Relaxed structures from a DFT study of interstitial F at the metastable form of the coincidence interface of Al3Sc(111) with N-terminated wurtzite AlN(000-1)

They can include metastable forms and reference structures, such as a clean host or a free molecule. Learned potentials proposed many of the starting structures, and made any amorphous part.

A periodic cell (Al133FN52Sc27), relaxed in r2SCAN with the first 42 atoms held:
213
Lattice="11.5584 0 0 -5.7792 10.0099 0 0.3894 -1.8111 26.6901" pbc="T T T"
Al 9.42 2.101 21.526
N 1.853 -0.724 21.648
N 4.977 0.054 21.647
N 8.051 0.807 21.589
N -0.331 1.564 21.59
N 5.889 3.166 21.634
N -2.583 3.933 21.593
N 0.543 4.616 21.643
N 3.635 5.432 21.63
N -1.694 6.969 21.648
N 4.478 8.525 21.636
N 2.796 2.352 21.708
N 6.724 6.248 21.71
N 1.389 7.705 21.703
Al 0.049 -0.235 22.244
Al 3.196 0.533 22.243
Al 6.301 1.373 22.24
Al -1.216 5.163 22.246
Al 1.875 5.885 22.248
Al 4.902 6.737 22.244
Al -3.457 7.501 22.243
Al -0.384 8.271 22.239
Al 8.496 -0.977 22.255
Al 0.986 2.839 22.268
Al 4.128 3.683 22.251
Al 7.207 4.435 22.262
Al 2.168 -0.406 24.785
Al 5.074 -0.422 24.788
Al 5.026 4.549 24.825
Al 2.16 4.64 24.823
Al -2.169 7.077 24.792
Al 3.672 7.075 24.819
Al 8.001 -0.41 24.886
Al 10.89 -0.394 24.856
Al 6.504 2.029 24.861
Al 0.692 2.117 24.888
Sc 3.564 2.085 24.885
Al 7.94 4.536 24.891
Al -0.761 4.61 24.861
Sc 6.538 7.043 24.883
Sc 0.753 7.132 24.888
Sc 9.395 2.08 24.975
Al 3.233 2.228 0.533
Al 4.671 4.722 0.517
Al 1.771 4.76 0.537
Al 0.326 7.246 0.518
Al 6.104 7.216 0.535
Al -1.118 9.742 0.53
Al 1.81 9.739 0.533
Al 4.688 9.748 0.514
Al -3.991 9.751 0.53
Sc 6.126 2.2 0.567
Al 9.029 2.224 0.569
Sc 0.365 2.259 0.574
Al 7.545 4.722 0.57
Al -1.111 4.759 0.573
Sc -2.584 7.249 0.576
Sc 3.23 7.24 0.575
Al 0.345 0.579 2.916
Sc 3.226 0.573 2.904
Al 6.122 0.565 2.904
Sc 9.019 0.562 2.904
Al -1.101 3.081 2.933
Al 1.788 3.085 2.912
Al 4.67 3.072 2.908
Al 7.569 3.073 2.923
Al -2.557 5.582 2.936
Sc 0.341 5.589 2.914
Al 3.225 5.583 2.922
Sc 6.107 5.576 2.908
Al -4.001 8.078 2.913
Al -1.112 8.082 2.913
Al 1.789 8.078 2.918
Al 4.673 8.072 2.917
Al 1.775 1.415 5.273
Al 4.675 1.412 5.255
Al 7.575 1.403 5.254
Al 10.452 1.407 5.284
Al 0.345 3.935 5.29
Sc 3.225 3.918 5.279
Al 6.113 3.937 5.266
Sc 9.009 3.923 5.316
Al -1.099 6.42 5.3
Al 1.784 6.422 5.308
Al 4.668 6.422 5.299
Al 7.55 6.422 5.295
Al -2.559 8.906 5.269
Sc 0.34 8.913 5.259
Al 3.233 8.91 5.285
Sc 6.116 8.917 5.264
Sc 6.162 2.268 7.538
Al 1.81 -0.207 7.633
Al 4.615 -0.248 7.605
Al 7.549 -0.245 7.614
Al 10.465 -0.226 7.643
Sc 0.339 2.301 7.635
Al 4.695 4.761 7.649
Al 3.25 2.211 7.651
Al 9.019 2.268 7.665
Al -1.093 4.776 7.7
Al 1.814 4.758 7.691
Al 7.565 4.775 7.696
Sc -2.575 7.242 7.673
Al 0.319 7.276 7.677
Sc 3.223 7.274 7.721
Al 6.122 7.305 7.682
Al 5.958 0.473 9.752
Al 4.697 2.906 9.85
Al 0.451 0.692 9.898
Sc 8.951 0.602 10.025
Al 1.995 3.026 10.018
Al 7.616 3.124 10.049
Al -1.247 8.164 10.045
Al -4.011 8.375 10.027
Al -1.101 3.112 10.072
Al -2.529 5.609 10.121
Sc 0.377 5.557 10.101
Al 3.288 5.563 10.075
Sc 6.159 5.703 10.098
Al 1.636 8.147 10.132
Al 4.646 8.196 10.067
Sc 3.218 0.426 11.991
Sc 0.067 -0.533 12.312
Sc 6.471 1.292 12.3
Al 0.717 2.699 12.336
Sc 3.786 3.821 12.315
Al -3.425 7.271 12.334
Al 9.352 2.23 12.437
Al 7.448 4.469 12.444
Al -1.281 4.953 12.428
Al 1.885 6.23 12.433
Al 4.702 6.66 12.431
Al -0.144 8.373 12.418
Al 2.854 8.948 12.456
F 5.804 3.215 12.675
N 3.192 0.537 14.175
N 0.938 2.85 14.278
N -3.464 7.444 14.269
N -0.359 8.203 14.323
N 0.078 -0.246 14.387
N 6.346 1.298 14.415
N 9.42 2.075 14.388
N 3.994 3.65 14.412
N 7.233 4.434 14.383
N -1.231 5.153 14.351
N 1.842 5.961 14.356
N 4.958 6.704 14.373
N 2.751 9.025 14.412
Al 1.892 -0.747 14.808
Al 4.967 0.028 14.794
Al 2.722 2.308 14.824
Al 5.839 3.136 14.809
Al -1.686 6.942 14.849
Al 8.101 0.803 14.933
Al -0.373 1.553 14.878
Al -2.574 3.879 14.893
Al 0.539 4.653 14.851
Al 3.609 5.439 14.908
Al 6.742 6.2 14.862
Al 1.41 7.742 14.901
Al 4.518 8.489 14.909
N 1.882 -0.749 16.727
N 4.95 0.025 16.726
N 2.735 2.312 16.735
N 5.853 3.134 16.741
N 8.1 0.812 16.846
N -0.363 1.577 16.806
N -2.576 3.878 16.82
N 0.54 4.644 16.759
N 3.624 5.44 16.802
N 6.746 6.216 16.764
N -1.701 6.961 16.754
N 1.4 7.735 16.789
N 4.521 8.498 16.801
Al 8.521 -1.01 17.317
Al 0.099 -0.243 17.273
Al 3.191 0.538 17.295
Al 6.275 1.332 17.251
Al 0.993 2.856 17.298
Al 4.07 3.62 17.265
Al 7.175 4.416 17.28
Al -1.232 5.177 17.291
Al 1.85 5.941 17.321
Al 4.972 6.707 17.321
Al -3.473 7.475 17.304
Al -0.377 8.256 17.299
Al 9.426 2.093 17.357
N 8.502 -1.021 19.212
N 0.097 -0.248 19.179
N 3.188 0.551 19.203
N 6.267 1.334 19.169
N 1.014 2.859 19.196
N 4.081 3.628 19.186
N 7.174 4.442 19.189
N -1.226 5.196 19.189
N 1.85 5.935 19.217
N 4.967 6.715 19.219
N -3.473 7.48 19.21
N -0.368 8.261 19.207
N 9.423 2.097 19.346
Al 1.867 -0.74 19.748
Al 4.96 0.045 19.743
Al 7.996 0.746 19.677
Al -0.256 1.542 19.687
Al 5.858 3.139 19.733
Al -2.61 4 19.684
Al 3.635 5.422 19.734
Al -1.692 6.981 19.747
Al 4.511 8.506 19.743
Al 2.785 2.35 19.772
Al 0.539 4.643 19.753
Al 6.731 6.227 19.776
Al 1.393 7.711 19.774

A periodic cell (Al133FN52Sc27), relaxed in r2SCAN with the first 42 atoms held:
213
Lattice="11.5584 0 0 -5.7792 10.0099 0 0.3894 -1.8111 26.6901" pbc="T T T"
Al 9.42 2.101 21.526
N 1.853 -0.724 21.648
N 4.977 0.054 21.647
N 8.051 0.807 21.589
N -0.331 1.564 21.59
N 5.889 3.166 21.634
N -2.583 3.933 21.593
N 0.543 4.616 21.643
N 3.635 5.432 21.63
N -1.694 6.969 21.648
N 4.478 8.525 21.636
N 2.796 2.352 21.708
N 6.724 6.248 21.71
N 1.389 7.705 21.703
Al 0.049 -0.235 22.244
Al 3.196 0.533 22.243
Al 6.301 1.373 22.24
Al -1.216 5.163 22.246
Al 1.875 5.885 22.248
Al 4.902 6.737 22.244
Al -3.457 7.501 22.243
Al -0.384 8.271 22.239
Al 8.496 -0.977 22.255
Al 0.986 2.839 22.268
Al 4.128 3.683 22.251
Al 7.207 4.435 22.262
Al 2.168 -0.406 24.785
Al 5.074 -0.422 24.788
Al 5.026 4.549 24.825
Al 2.16 4.64 24.823
Al -2.169 7.077 24.792
Al 3.672 7.075 24.819
Al 8.001 -0.41 24.886
Al 10.89 -0.394 24.856
Al 6.504 2.029 24.861
Al 0.692 2.117 24.888
Sc 3.564 2.085 24.885
Al 7.94 4.536 24.891
Al -0.761 4.61 24.861
Sc 6.538 7.043 24.883
Sc 0.753 7.132 24.888
Sc 9.395 2.08 24.975
Al 3.223 2.213 0.534
Al 1.763 4.744 0.539
Al 4.662 4.707 0.52
Al 0.317 7.233 0.52
Al 6.094 7.202 0.535
Al -4.001 9.736 0.534
Al -1.127 9.727 0.533
Al 1.799 9.724 0.536
Al 4.678 9.733 0.516
Sc 0.355 2.244 0.575
Sc 6.115 2.186 0.57
Al 9.018 2.21 0.57
Al -1.121 4.745 0.575
Al 7.534 4.707 0.571
Sc -2.594 7.234 0.577
Sc 3.219 7.225 0.575
Sc 3.208 0.545 2.91
Al 6.101 0.539 2.915
Sc 8.999 0.536 2.908
Al 0.326 0.553 2.918
Al 4.653 3.043 2.916
Al 7.546 3.045 2.93
Al -1.12 3.054 2.935
Al 1.771 3.058 2.915
Sc 6.09 5.548 2.911
Al -2.576 5.556 2.939
Sc 0.322 5.563 2.915
Al 3.208 5.555 2.925
Al 4.654 8.044 2.918
Al -4.02 8.05 2.915
Al -1.132 8.055 2.92
Al 1.768 8.052 2.921
Al 1.751 1.375 5.278
Al 4.648 1.37 5.272
Al 7.539 1.366 5.269
Al 10.427 1.37 5.282
Al 0.317 3.895 5.288
Sc 3.199 3.874 5.289
Al 6.084 3.888 5.279
Sc 8.977 3.882 5.321
Al -1.131 6.379 5.306
Al 1.753 6.381 5.301
Al 4.64 6.378 5.296
Al 7.525 6.382 5.297
Al -2.589 8.865 5.28
Sc 0.31 8.873 5.274
Al 3.204 8.872 5.28
Sc 6.087 8.877 5.267
Al 1.777 -0.263 7.637
Al 4.575 -0.302 7.638
Al 7.506 -0.298 7.632
Al 10.434 -0.27 7.637
Sc 6.119 2.207 7.588
Sc 0.304 2.26 7.625
Al 4.649 4.704 7.648
Al 3.22 2.153 7.683
Al 8.982 2.219 7.665
Al -1.141 4.723 7.702
Al 1.767 4.717 7.677
Al 7.515 4.716 7.698
Sc -2.62 7.177 7.696
Al 0.273 7.219 7.683
Sc 3.183 7.236 7.688
Al 6.078 7.246 7.687
Al 5.93 0.342 9.823
Al 0.421 0.642 9.864
Sc 8.931 0.549 10.011
Al 4.674 2.748 9.983
Al 1.956 2.985 10.023
Al 3.183 5.554 10.011
Al -1.284 8.081 10.049
Al -4.098 8.292 10.028
Al 7.566 3.037 10.06
Al -1.148 3.064 10.056
Sc 0.323 5.496 10.091
Sc 6.045 5.555 10.055
Al 1.632 8.056 10.134
Al 4.648 8.142 10.051
Al -2.612 5.541 10.189
Sc 3.239 0.474 11.973
F 5.621 5.254 12.227
Sc 0.04 -0.484 12.314
Sc 6.422 1.44 12.284
Sc 3.747 3.921 12.26
Al -3.152 7.464 12.33
Al 0.696 2.695 12.351
Al 7.665 4.302 12.411
Al -1.231 4.916 12.434
Al 1.857 6.231 12.417
Al 4.522 6.826 12.444
Al -0.141 8.484 12.411
Al 9.434 2.135 12.458
Al 2.769 9.041 12.471
N 3.21 0.566 14.168
N -3.434 7.463 14.246
N 0.973 2.874 14.294
N 4.074 3.67 14.325
N 7.234 4.427 14.298
N 4.96 6.752 14.342
N -0.346 8.242 14.324
N 8.52 -0.951 14.43
N 0.095 -0.227 14.396
N 6.337 1.376 14.38
N 9.439 2.077 14.415
N -1.216 5.164 14.358
N 1.845 5.978 14.36
Al 1.908 -0.722 14.798
Al 4.976 0.065 14.788
Al 2.761 2.337 14.8
Al 6.754 6.221 14.814
Al 8.094 0.835 14.93
Al -0.345 1.57 14.883
Al 5.861 3.174 14.851
Al -2.554 3.883 14.884
Al 0.555 4.667 14.859
Al 3.626 5.466 14.884
Al -1.659 6.959 14.85
Al 1.414 7.762 14.9
Al 4.519 8.527 14.908
N 1.897 -0.732 16.719
N 4.968 0.051 16.719
N 2.764 2.341 16.717
N 6.759 6.225 16.725
N 8.095 0.832 16.845
N -0.349 1.592 16.811
N 5.867 3.161 16.754
N -2.575 3.896 16.809
N 0.549 4.658 16.764
N 3.638 5.446 16.779
N -1.689 6.977 16.752
N 1.407 7.747 16.789
N 4.527 8.513 16.799
Al 8.525 -0.995 17.311
Al 0.111 -0.23 17.269
Al 3.205 0.558 17.286
Al 6.283 1.35 17.267
Al 9.434 2.106 17.35
Al 1.01 2.87 17.292
Al 4.081 3.64 17.282
Al 7.19 4.44 17.291
Al -1.223 5.191 17.289
Al 1.86 5.954 17.314
Al 4.984 6.72 17.306
Al -3.462 7.489 17.291
Al -0.366 8.274 17.296
N 8.507 -1.012 19.207
N 0.103 -0.241 19.176
N 3.193 0.561 19.196
N 6.27 1.346 19.174
N 1.024 2.866 19.192
N 4.087 3.639 19.191
N 7.181 4.455 19.191
N -1.221 5.203 19.186
N 1.859 5.943 19.212
N 4.974 6.721 19.207
N -3.471 7.486 19.2
N -0.364 8.271 19.204
N 9.427 2.105 19.34
Al 1.872 -0.732 19.746
Al 4.963 0.052 19.746
Al 8.001 0.753 19.678
Al -0.25 1.55 19.684
Al 5.864 3.15 19.739
Al -2.602 4.007 19.688
Al 3.64 5.433 19.738
Al -1.688 6.988 19.746
Al 4.515 8.513 19.74
Al 2.789 2.356 19.776
Al 0.546 4.65 19.751
Al 6.736 6.238 19.78
Al 1.398 7.719 19.773

A slab (Al133FN52Sc27, net moment 6.4 μB), relaxed in r2SCAN with the first 42 atoms held:
213
Lattice="11.5584 0 0 -5.7792 10.0099 0 0 0 37.69" pbc="T T F"
N 8.051 0.807 13.53
N -0.331 1.564 13.531
Al 9.42 2.101 13.467
N 8.975 3.933 13.534
N 4.977 0.054 13.588
N 2.796 2.352 13.649
N 5.889 3.166 13.575
N 0.543 4.616 13.584
N 3.635 5.432 13.571
N -1.694 6.969 13.589
N 1.389 7.705 13.645
N 4.478 8.525 13.577
N -3.926 9.286 13.589
N 6.724 6.248 13.651
Al 3.196 0.533 14.184
Al 6.301 1.373 14.181
Al 0.986 2.839 14.209
Al 4.128 3.683 14.192
Al 7.207 4.435 14.203
Al -1.216 5.163 14.187
Al 1.875 5.885 14.189
Al 4.902 6.737 14.185
Al -3.457 7.501 14.184
Al -0.384 8.271 14.18
Al 2.717 9.033 14.196
Al 5.828 9.775 14.185
Al -2.169 7.077 16.733
Al -3.611 9.604 16.727
Al -0.705 9.588 16.729
Al 6.504 2.029 16.802
Al 0.692 2.117 16.83
Sc 3.564 2.085 16.826
Al 5.026 4.549 16.766
Al 7.94 4.536 16.832
Al -0.761 4.61 16.803
Al 2.16 4.64 16.764
Sc 6.538 7.043 16.824
Sc 0.753 7.132 16.829
Al 3.672 7.075 16.76
Al 2.222 9.6 16.828
Al 5.111 9.616 16.797
Sc 9.395 2.08 16.916
N 3.197 0.56 6.543
N 4.081 3.641 6.535
N 1.849 5.936 6.541
N 4.965 6.725 6.503
N -3.476 7.49 6.543
N -0.371 8.258 6.522
N 6.308 1.321 6.555
N 0.954 2.855 6.592
N 7.194 4.409 6.555
N -1.256 5.18 6.567
N 2.743 9.026 6.561
N 5.852 9.804 6.619
Al 5.027 0.025 6.837
N 9.419 2.099 6.816
Al -1.644 6.961 6.844
Al 4.573 8.498 6.846
Al 8.044 0.842 6.875
Al -0.339 1.571 6.861
Al 2.69 2.372 6.865
Al 5.875 3.063 6.859
Al 9.017 3.919 6.877
Al 0.475 4.614 6.851
Al 3.678 5.483 6.855
Al 6.685 6.226 6.853
Al 1.35 7.754 6.86
Al -3.972 9.304 6.879
N 4.939 0.047 8.812
Al 9.409 2.093 8.835
N 2.8 2.338 8.8
N 5.852 3.175 8.799
N 0.547 4.694 8.817
N 3.614 5.411 8.801
N 6.763 6.224 8.795
N -1.725 6.995 8.816
N 1.422 7.724 8.798
N 4.48 8.503 8.818
N -3.885 9.272 8.816
N 8.061 0.766 8.89
N 8.933 3.926 8.89
N -0.351 1.591 8.969
Al 6.276 1.336 9.184
Al 0.999 2.884 9.186
Al -1.245 5.202 9.196
Al 4.957 6.718 9.205
Al -0.377 8.263 9.207
Al 5.85 9.776 9.172
Al 3.201 0.551 9.297
Al 4.082 3.639 9.289
Al 7.175 4.443 9.291
Al 1.856 5.945 9.293
Al -3.467 7.489 9.297
Al 2.735 8.997 9.297
N 6.266 1.353 11.15
N 3.184 0.56 11.219
N 1.027 2.88 11.163
N 4.085 3.642 11.205
N 7.165 4.452 11.204
N -1.225 5.199 11.16
N 1.861 5.949 11.211
N 4.964 6.714 11.17
N -3.479 7.484 11.22
N -0.36 8.263 11.181
N 2.719 8.991 11.211
N 5.865 9.747 11.152
Al 8.03 0.789 11.545
Al -0.317 1.567 11.458
N 9.405 2.106 11.456
Al 4.971 0.05 11.641
Al 8.966 3.957 11.552
Al 0.535 4.645 11.644
Al -1.687 6.974 11.644
Al 4.513 8.511 11.64
Al 2.766 2.359 11.68
Al 5.865 3.14 11.658
Al 3.639 5.438 11.653
Al 6.725 6.234 11.682
Al 1.392 7.724 11.68
Al -3.934 9.283 11.658
Sc 0.756 0.44 19.226
Al 3.627 0.398 19.17
Sc 6.516 0.378 19.221
Al 9.421 0.395 19.203
Al -0.712 2.944 19.206
Al 2.159 2.944 19.174
Al 5.07 2.906 19.155
Al 7.927 2.907 19.205
Sc -2.196 5.431 19.224
Al 0.717 5.419 19.154
Sc 3.62 5.42 19.227
Al 6.493 5.391 19.174
Al -3.595 7.937 19.172
Al -0.731 7.923 19.171
Al 2.206 7.92 19.173
Al 5.073 7.933 19.152
Sc 3.631 8.749 21.55
Al -0.702 1.248 21.568
Al 5.064 1.242 21.557
Al 7.953 1.24 21.563
Al 2.179 1.252 21.563
Sc 6.503 3.745 21.552
Al -2.163 3.761 21.568
Sc 0.732 3.761 21.553
Al 3.619 3.755 21.564
Al 5.067 6.248 21.566
Al -3.607 6.254 21.566
Al -0.719 6.256 21.557
Al 2.184 6.252 21.561
Al 0.733 8.75 21.557
Al -5.038 8.758 21.564
Sc -2.157 8.755 21.553
Al 0.735 2.08 23.924
Sc 3.623 2.079 23.94
Al 6.511 2.082 23.913
Sc 9.404 2.082 23.931
Al -0.713 4.587 23.929
Al 2.179 4.587 23.921
Al 5.071 4.585 23.919
Al 7.96 4.587 23.922
Al -2.159 7.088 23.931
Sc 0.731 7.086 23.929
Al 3.629 7.08 23.913
Sc 6.517 7.087 23.947
Al -3.595 9.584 23.927
Al -0.72 9.582 23.922
Al 2.176 9.587 23.913
Al 5.076 9.588 23.92
Sc 6.517 0.41 26.234
Sc 0.737 0.411 26.283
Al 3.624 0.396 26.321
Al 9.405 0.419 26.288
Al -0.72 2.912 26.3
Al 2.182 2.912 26.303
Al 5.071 2.911 26.288
Al 7.962 2.921 26.288
Sc -2.142 5.417 26.29
Al 0.737 5.438 26.313
Sc 3.637 5.42 26.276
Al 6.528 5.417 26.313
Al -3.579 7.925 26.331
Al -0.721 7.917 26.32
Al 2.172 7.914 26.278
Al 5.069 7.929 26.305
Al 5.061 1.232 28.62
Al 8.019 1.308 28.561
Sc 6.468 3.719 28.646
Sc 0.714 3.759 28.635
Al 2.232 6.205 28.632
Al 0.705 8.685 28.569
Sc 3.574 8.761 28.638
Al -0.691 1.24 28.667
Al 2.147 1.241 28.71
Al 9.364 3.745 28.661
Al 3.619 3.757 28.685
Al -3.563 6.224 28.715
Al 5.07 6.25 28.674
Al -5.054 8.783 28.703
Al -0.707 6.265 28.763
Sc -2.174 8.775 28.813
Al 1.006 7.236 30.812
Sc 6.699 0.347 30.896
Al 9.375 2.085 30.877
Al 0.734 2.073 31.021
Al 2.265 4.602 30.996
Al 8.075 4.562 31.042
Al 3.716 7.05 31.024
Sc 6.625 7.079 31.036
Al 5.07 9.635 31.012
Sc 3.79 1.973 31.052
Al 4.99 4.696 31.053
Al -3.832 9.731 31.147
F 5.321 1.133 32.122

A slab (Al133FN52Sc27, net moment 6.4 μB), relaxed in r2SCAN with the first 42 atoms held:
213
Lattice="11.5584 0 0 -5.7792 10.0099 0 0 0 37.69" pbc="T T F"
N 8.051 0.807 13.53
N -0.331 1.564 13.531
Al 9.42 2.101 13.467
N 8.975 3.933 13.534
N 4.977 0.054 13.588
N 2.796 2.352 13.649
N 5.889 3.166 13.575
N 0.543 4.616 13.584
N 3.635 5.432 13.571
N -1.694 6.969 13.589
N 1.389 7.705 13.645
N 4.478 8.525 13.577
N -3.926 9.286 13.589
N 6.724 6.248 13.651
Al 3.196 0.533 14.184
Al 6.301 1.373 14.181
Al 0.986 2.839 14.209
Al 4.128 3.683 14.192
Al 7.207 4.435 14.203
Al -1.216 5.163 14.187
Al 1.875 5.885 14.189
Al 4.902 6.737 14.185
Al -3.457 7.501 14.184
Al -0.384 8.271 14.18
Al 2.717 9.033 14.196
Al 5.828 9.775 14.185
Al -2.169 7.077 16.733
Al -3.611 9.604 16.727
Al -0.705 9.588 16.729
Al 6.504 2.029 16.802
Al 0.692 2.117 16.83
Sc 3.564 2.085 16.826
Al 5.026 4.549 16.766
Al 7.94 4.536 16.832
Al -0.761 4.61 16.803
Al 2.16 4.64 16.764
Sc 6.538 7.043 16.824
Sc 0.753 7.132 16.829
Al 3.672 7.075 16.76
Al 2.222 9.6 16.828
Al 5.111 9.616 16.797
Sc 9.395 2.08 16.916
N 3.197 0.561 6.543
N 4.081 3.641 6.535
N 1.849 5.937 6.542
N 4.964 6.726 6.503
N -3.476 7.491 6.544
N -0.372 8.258 6.521
N 6.308 1.322 6.555
N 0.954 2.856 6.593
N 7.194 4.409 6.556
N -1.257 5.18 6.568
N 2.742 9.027 6.561
N 5.851 9.805 6.62
Al 5.026 0.026 6.837
N 9.418 2.099 6.817
Al -1.645 6.962 6.844
Al 4.572 8.498 6.847
Al 8.044 0.843 6.875
Al -0.34 1.572 6.862
Al 2.69 2.372 6.865
Al 5.874 3.063 6.859
Al 9.016 3.919 6.877
Al 0.475 4.614 6.852
Al 3.677 5.483 6.854
Al 6.685 6.227 6.853
Al 1.35 7.754 6.86
Al -3.972 9.305 6.88
N 4.938 0.047 8.811
Al 9.409 2.093 8.836
N 2.799 2.338 8.8
N 5.852 3.176 8.799
N 0.547 4.694 8.818
N 3.613 5.412 8.801
N 6.762 6.225 8.795
N -1.725 6.995 8.816
N 1.421 7.725 8.799
N 4.479 8.504 8.818
N -3.885 9.273 8.817
N 8.06 0.766 8.891
N 8.932 3.927 8.891
N -0.351 1.591 8.97
Al 6.275 1.336 9.184
Al 0.999 2.885 9.187
Al -1.246 5.202 9.196
Al 4.957 6.719 9.205
Al -0.378 8.264 9.207
Al 5.85 9.776 9.172
Al 3.201 0.551 9.297
Al 4.082 3.639 9.289
Al 7.175 4.444 9.291
Al 1.856 5.946 9.293
Al -3.468 7.489 9.297
Al 2.735 8.998 9.297
N 6.266 1.353 11.15
N 3.184 0.56 11.219
N 1.027 2.88 11.164
N 4.085 3.642 11.205
N 7.164 4.453 11.204
N -1.225 5.2 11.16
N 1.861 5.95 11.211
N 4.963 6.714 11.171
N -3.479 7.484 11.22
N -0.361 8.263 11.181
N 2.719 8.991 11.211
N 5.865 9.748 11.152
Al 8.03 0.79 11.545
Al -0.317 1.567 11.458
N 9.405 2.106 11.456
Al 4.971 0.05 11.641
Al 8.966 3.957 11.552
Al 0.534 4.646 11.644
Al -1.687 6.975 11.644
Al 4.513 8.511 11.64
Al 2.766 2.359 11.681
Al 5.865 3.14 11.658
Al 3.638 5.439 11.653
Al 6.725 6.234 11.682
Al 1.392 7.724 11.68
Al -3.935 9.283 11.658
Sc 0.756 0.44 19.225
Al 3.626 0.399 19.171
Sc 6.515 0.378 19.221
Al 9.42 0.395 19.204
Al -0.712 2.943 19.207
Al 2.158 2.945 19.175
Al 5.069 2.907 19.156
Al 7.926 2.907 19.206
Sc -2.197 5.431 19.221
Al 0.717 5.42 19.155
Sc 3.619 5.42 19.227
Al 6.492 5.392 19.175
Al -3.597 7.937 19.171
Al -0.732 7.923 19.171
Al 2.205 7.92 19.174
Al 5.071 7.934 19.152
Al -0.701 1.248 21.566
Al 5.063 1.243 21.562
Al 7.952 1.241 21.562
Al 2.18 1.254 21.564
Sc 6.501 3.746 21.558
Al -2.164 3.759 21.562
Sc 0.731 3.763 21.554
Al 3.617 3.756 21.569
Al 5.065 6.248 21.565
Al -3.611 6.256 21.56
Al -0.717 6.258 21.552
Al 2.183 6.253 21.564
Sc 3.63 8.749 21.553
Al -5.04 8.761 21.561
Sc -2.158 8.755 21.552
Al 0.732 8.752 21.559
Al 0.739 2.078 23.916
Al 6.506 2.084 23.919
Sc 9.402 2.084 23.927
Al -0.714 4.589 23.92
Al 2.178 4.587 23.926
Al 5.067 4.583 23.924
Al 7.951 4.586 23.92
Al -2.161 7.091 23.921
Sc 0.728 7.087 23.935
Al 3.626 7.079 23.917
Sc 6.513 7.086 23.939
Al -3.598 9.592 23.92
Al -0.722 9.586 23.923
Al 2.173 9.589 23.915
Al 5.075 9.589 23.919
Sc 3.625 2.084 23.956
Sc 6.511 0.41 26.237
Sc -2.148 5.426 26.246
Sc 0.74 0.415 26.278
Al 3.627 0.406 26.334
Al 9.406 0.427 26.287
Al -0.702 2.915 26.28
Al 2.186 2.918 26.323
Al 5.086 2.924 26.336
Al 7.941 2.922 26.289
Al 0.732 5.438 26.323
Sc 3.625 5.422 26.281
Al 6.512 5.399 26.312
Al -3.576 7.943 26.302
Al -0.724 7.924 26.323
Al 2.168 7.915 26.285
Al 5.08 7.917 26.305
Al 9.399 3.658 28.509
Al -0.67 1.22 28.641
Al 5.079 1.252 28.645
Al 8.021 1.291 28.558
Al 2.222 6.212 28.643
Al 7.91 6.294 28.553
Al 0.71 8.696 28.578
Sc 3.584 8.761 28.628
Al 2.164 1.249 28.718
Sc 0.701 3.759 28.659
Al 3.631 3.77 28.716
Al 5.059 6.236 28.683
Al -0.693 6.28 28.734
Al -5.044 8.784 28.686
Sc 6.538 3.753 28.824
Sc -2.167 8.777 28.816
Al -2.442 5.154 30.677
Al 9.427 2.102 30.798
Al 1.02 7.262 30.823
Sc 6.735 0.352 30.909
Al 0.74 2.055 31.028
Al 2.234 4.632 31.015
Sc 6.674 7.013 30.981
Al 3.727 7.091 31.018
Al 5.087 9.592 30.986
Sc 3.802 1.991 31.082
Al 4.897 4.726 31.137
Al -3.827 9.713 31.151
F 5.339 1.117 32.129
